Relaxed surfaces of ScHf9N12 (C2/m)

Miller indices refer to the conventional cell with roughly a = 5.5 Å, b = 9.6 Å, c = 11.0 Å, beta = 109.5°. A slab's termination, or an adsorbate's site, needn't be the most stable one. Unless it was free, the lattice is the bulk crystal's, which may come from another functional.

A (132) slab with S added as an adsorbate (36 Hf, 48 N, 1 S and 4 Sc atoms), relaxed in RPBE with the first 44 atoms held:
89
Lattice="9.6394 0 0 3.1261 12.8186 0 0 0 22.0746" pbc="T T F"
N 9.625 9.553 6.137
N 3.189 3.192 6.152
N 3.199 0.045 6.397
N 6.251 3.312 6.449
Hf 8.011 4.699 6.414
N 3.06 6.316 6.428
N 6.538 6.286 6.408
N 9.597 6.385 6.378
N 3.021 9.709 6.432
Hf 4.75 11.069 6.418
N 3.285 12.663 6.37
N 9.458 12.716 6.448
Hf 1.514 1.54 6.49
Hf 4.78 1.68 6.47
N 9.729 3.266 6.456
Hf 1.633 4.737 6.517
Hf 4.795 4.917 6.478
Hf 7.957 8.031 6.495
Hf 11.196 8.085 6.487
N 6.504 9.682 6.476
Sc 8.001 11.184 6.457
Hf 11.159 11.288 6.463
N 8.004 4.77 8.495
N 4.778 11.177 8.499
Hf 6.476 0.004 8.581
N 1.509 1.543 8.605
N 4.867 1.566 8.566
N 1.505 4.841 8.627
N 4.826 4.84 8.595
Hf 3.24 6.429 8.609
N 7.949 7.99 8.598
N 11.233 7.976 8.599
N 11.225 11.281 8.588
Hf 3.176 0.029 8.692
Hf 9.586 3.133 8.684
Hf 6.385 3.224 8.682
Hf 6.368 6.429 8.698
Hf 9.575 6.458 8.698
Hf 3.167 9.596 8.681
Hf 6.38 9.601 8.676
N 7.879 11.292 8.683
Sc 3.146 12.777 8.676
N 7.999 1.642 8.794
N 4.793 8.026 8.756
N 3.134 6.397 10.822
N 9.672 6.475 10.846
N 9.575 12.78 10.781
Hf 1.631 1.578 10.887
Sc 4.787 1.64 10.908
N 9.689 3.14 10.897
Hf 4.765 4.818 10.906
Hf 8.026 7.929 10.94
N 6.452 9.556 10.95
Hf 11.186 11.212 10.902
Hf 7.997 11.274 10.895
N 9.578 0.047 11.006
N 3.298 0.055 10.97
Hf 7.974 1.616 10.991
N 6.34 3.137 10.98
Hf 1.504 4.839 10.975
N 6.342 6.434 10.988
Hf 4.716 7.997 10.983
Hf 11.181 7.986 10.99
N 3.104 9.567 10.965
N 3.144 3.258 11.094
N 9.578 9.653 11.101
Hf 3.29 0.057 13.089
N 8.124 1.689 13.119
Hf 6.418 3.132 13.13
N 1.43 4.719 13.1
N 4.908 4.701 13.131
Hf 6.421 6.293 13.117
N 4.876 8.125 13.136
N 11.085 8.203 13.125
Hf 3.183 9.546 13.12
Hf 6.32 9.675 13.072
N 11.327 11.126 13.123
N 7.854 11.151 13.124
Hf 3.143 12.778 13.107
N 1.612 1.548 13.175
N 4.634 1.749 13.202
Hf 3.18 3.346 13.183
Sc 9.534 3.278 13.151
N 7.978 8.025 13.152
Hf 9.584 9.752 13.205
N 7.891 4.796 13.424
N 4.749 11.221 13.408
Hf 9.707 6.458 13.667
S 9.726 6.705 15.942

A (132) slab (36 Hf, 48 N and 4 Sc atoms), relaxed in RPBE with the first 44 atoms held:
88
Lattice="9.6394 0 0 3.1261 12.8186 0 0 0 22.0746" pbc="T T F"
N 9.625 9.553 6.137
N 3.189 3.192 6.152
N 3.199 0.045 6.397
N 6.251 3.312 6.449
Hf 8.011 4.699 6.414
N 3.06 6.316 6.428
N 6.538 6.286 6.408
N 9.597 6.385 6.378
N 3.021 9.709 6.432
Hf 4.75 11.069 6.418
N 3.285 12.663 6.37
N 9.458 12.716 6.448
Hf 1.514 1.54 6.49
Hf 4.78 1.68 6.47
N 9.729 3.266 6.456
Hf 1.633 4.737 6.517
Hf 4.795 4.917 6.478
Hf 7.957 8.031 6.495
Hf 11.196 8.085 6.487
N 6.504 9.682 6.476
Sc 8.001 11.184 6.457
Hf 11.159 11.288 6.463
N 8.004 4.77 8.495
N 4.778 11.177 8.499
Hf 6.476 0.004 8.581
N 1.509 1.543 8.605
N 4.867 1.566 8.566
N 1.505 4.841 8.627
N 4.826 4.84 8.595
Hf 3.24 6.429 8.609
N 7.949 7.99 8.598
N 11.233 7.976 8.599
N 11.225 11.281 8.588
Hf 3.176 0.029 8.692
Hf 9.586 3.133 8.684
Hf 6.385 3.224 8.682
Hf 6.368 6.429 8.698
Hf 9.575 6.458 8.698
Hf 3.167 9.596 8.681
Hf 6.38 9.601 8.676
N 7.879 11.292 8.683
Sc 3.146 12.777 8.676
N 7.999 1.642 8.794
N 4.793 8.026 8.756
N 3.146 6.401 10.821
N 9.576 12.785 10.782
Hf 1.635 1.574 10.881
Sc 4.793 1.647 10.896
N 9.697 3.134 10.895
Hf 1.553 4.823 10.898
Hf 4.773 4.829 10.891
Hf 8.002 7.966 10.875
Hf 11.208 7.997 10.876
N 6.429 9.585 10.949
Hf 11.19 11.202 10.892
Hf 7.988 11.291 10.891
N 9.584 0.04 11.008
N 3.303 0.064 10.971
Hf 7.974 1.604 10.994
N 6.35 3.143 10.986
N 6.342 6.449 10.976
N 9.628 6.434 10.976
Hf 4.7 8 10.967
N 3.109 9.584 10.979
N 3.158 3.25 11.075
N 9.573 9.655 11.08
Hf 3.296 0.067 13.085
N 8.12 1.707 13.128
Hf 6.415 3.134 13.112
Sc 9.575 3.242 13.119
N 1.433 4.743 13.1
N 4.917 4.714 13.145
Hf 6.379 6.339 13.089
Hf 9.618 6.395 13.08
N 4.878 8.11 13.15
Hf 3.141 9.506 13.097
Hf 6.306 9.687 13.06
N 11.327 11.113 13.125
N 7.848 11.158 13.122
Hf 3.156 12.746 13.106
N 1.613 1.562 13.181
N 4.652 1.762 13.206
Hf 3.185 3.357 13.157
N 7.982 8.042 13.201
N 11.038 8.14 13.167
Hf 9.562 9.725 13.162
N 7.951 4.874 13.439
N 4.748 11.234 13.423
